Relaxed structures: Fd-3m MgSc2S4(100) on R-3m RbLaO2(10-14)

1 cell of MgSc2S4(100) on 2 of RbLaO2(10-14), with [01-1] along [1-210]; the film is strained by +3.5% and −1.0% in the plane and −1.6% along its normal. The learned potential PET-MAD placed the film on the substrate, for up to three pairs of terminations. DFT then relaxed up to 6 Å on each side of the interface, with the rest of the substrate held and the rest of the film rigid, and the same atoms of each slab alone.

The interface (14 La, 7 Mg, 28 O, 14 Rb, 28 S and 14 Sc atoms), relaxed in r2SCAN+rVV10:
105
Lattice="7.4447 0 0 0 7.7844 0 0 0 51.2" pbc="T T F"
Rb 0.004 4.903 6.768
Rb 3.726 4.903 6.768
O 1.86 7.276 6.97
O 5.582 7.276 6.97
La 3.721 0.943 7.085
La 7.443 0.943 7.085
O 1.861 2.611 7.268
O 5.583 2.611 7.268
O 0.003 1.218 9.409
O 3.725 1.218 9.409
La 1.858 2.841 9.636
La 5.581 2.841 9.636
Rb 1.865 6.656 9.704
Rb 5.587 6.656 9.704
O 0 4.396 9.915
O 3.722 4.396 9.915
O 1.861 2.97 12.127
O 5.583 2.97 12.127
Rb 0 0.664 12.365
Rb 3.722 0.664 12.365
La 0 4.557 12.365
La 3.722 4.557 12.365
O 1.861 6.144 12.603
O 5.583 6.144 12.603
O 0 4.75 14.815
O 3.722 4.75 14.815
Rb 1.861 2.445 15.053
Rb 5.583 2.445 15.053
La 1.861 6.337 15.053
La 5.583 6.337 15.053
O 0 0.139 15.291
O 3.722 0.139 15.291
O 1.861 6.53 17.502
O 5.583 6.53 17.502
La 0 0.332 17.74
La 3.722 0.332 17.74
Rb 0 4.224 17.74
Rb 3.722 4.224 17.74
O 1.861 1.919 17.978
O 5.583 1.919 17.978
O 0.007 0.502 20.158
O 3.7 0.495 20.151
Rb 5.605 5.981 20.368
La 5.576 1.982 20.45
La 1.857 2.073 20.46
Rb 1.827 6.078 20.477
O 3.73 3.688 20.701
O 7.434 3.614 20.753
O 1.922 2.5 22.826
O 5.466 2.281 22.932
O 5.635 5.255 22.907
La 3.851 3.869 23.023
La 7.327 3.729 23.142
Rb 6.279 7.469 24.283
Rb 2.532 0.28 24.37
O 1.01 5.46 24.628
S 4.021 5.34 25.811
S 0.512 2.393 25.953
Sc 1.68 4.649 26.127
Mg 4.699 5.748 28.002
S 2.171 0.087 28.337
Sc 0.312 1.936 28.312
S 5.774 0.149 28.515
S 5.773 3.635 28.639
S 2.136 3.805 28.679
Sc 3.877 1.907 28.79
Mg 2.006 5.969 29.885
S 0.113 1.874 31.055
S 4.108 5.806 31.128
Sc 5.856 7.752 31.131
S 4.105 1.872 31.233
Sc 5.858 3.798 31.159
S 0.047 5.792 31.223
Mg 2.047 1.911 32.503
S 5.755 4.006 33.724
S 5.778 7.599 33.72
S 2.033 4.007 33.811
Sc 0.182 5.804 33.766
Sc 3.904 5.802 33.769
S 2.056 7.599 33.813
Mg 5.772 1.908 35.031
S 0.323 5.811 36.339
S 3.772 5.79 36.343
S 0.324 1.92 36.424
S 3.772 1.896 36.422
Sc 2.05 3.854 36.38
Sc 2.047 7.746 36.384
Mg 5.77 5.803 37.733
S 2.039 0.182 38.924
S 2.095 3.716 38.942
S 5.909 0.143 38.95
Sc 3.976 1.914 38.952
Sc 0.222 2.022 39.071
S 5.769 3.758 39.174
Mg 1.886 5.848 40.091
S 4.104 1.651 41.419
S 4.04 5.966 41.353
Sc 5.947 7.707 41.407
S 0.033 1.956 41.733
Sc 5.391 3.794 41.826
S 0.142 5.727 41.903
Mg 2.309 1.811 43.118
Sc 2.41 5.805 43.29
S 3.679 3.777 43.824
S 2.489 7.735 44.54

The strained slab of Fd-3m MgSc2S4(100) alone (7 Mg, 28 S and 14 Sc atoms), relaxed in r2SCAN+rVV10:
49
Lattice="7.4447 0 0 0 7.7844 0 0 0 32" pbc="T T F"
S 3.782 5.132 6.555
S 0.599 2.485 6.877
Sc 1.717 4.5 7.385
Mg 4.75 5.732 8.589
S 2.124 0.03 9.244
Sc 0.261 1.881 9.182
S 5.752 0.075 9.402
S 5.725 3.628 9.503
Sc 3.872 1.817 9.621
S 2.109 3.752 9.694
Mg 2.042 5.989 10.849
S 0.093 1.84 11.933
Sc 5.831 3.763 12.043
Sc 5.842 7.705 12.036
S 4.082 1.824 12.08
S 0.037 5.748 12.116
S 4.107 5.766 12.082
Mg 2.039 1.865 13.398
S 5.747 3.961 14.618
S 5.77 7.553 14.615
S 2.025 3.961 14.706
Sc 0.174 5.758 14.661
Sc 3.896 5.757 14.663
S 2.048 7.554 14.707
Mg 5.764 1.863 15.926
S 3.764 5.745 17.237
S 0.315 5.766 17.234
S 0.316 1.875 17.319
S 3.764 1.851 17.316
Sc 2.042 3.809 17.274
Sc 2.039 7.701 17.279
Mg 5.762 5.758 18.628
S 2.031 0.137 19.819
S 5.901 0.098 19.845
Sc 3.968 1.869 19.847
S 2.087 3.671 19.837
Sc 0.214 1.977 19.965
S 5.761 3.712 20.069
Mg 1.878 5.803 20.986
S 4.032 5.92 22.248
S 4.096 1.606 22.314
Sc 5.939 7.661 22.301
S 0.025 1.911 22.628
Sc 5.383 3.749 22.721
S 0.134 5.682 22.797
Mg 2.301 1.766 24.013
Sc 2.402 5.76 24.184
S 3.671 3.731 24.718
S 2.481 7.69 25.435
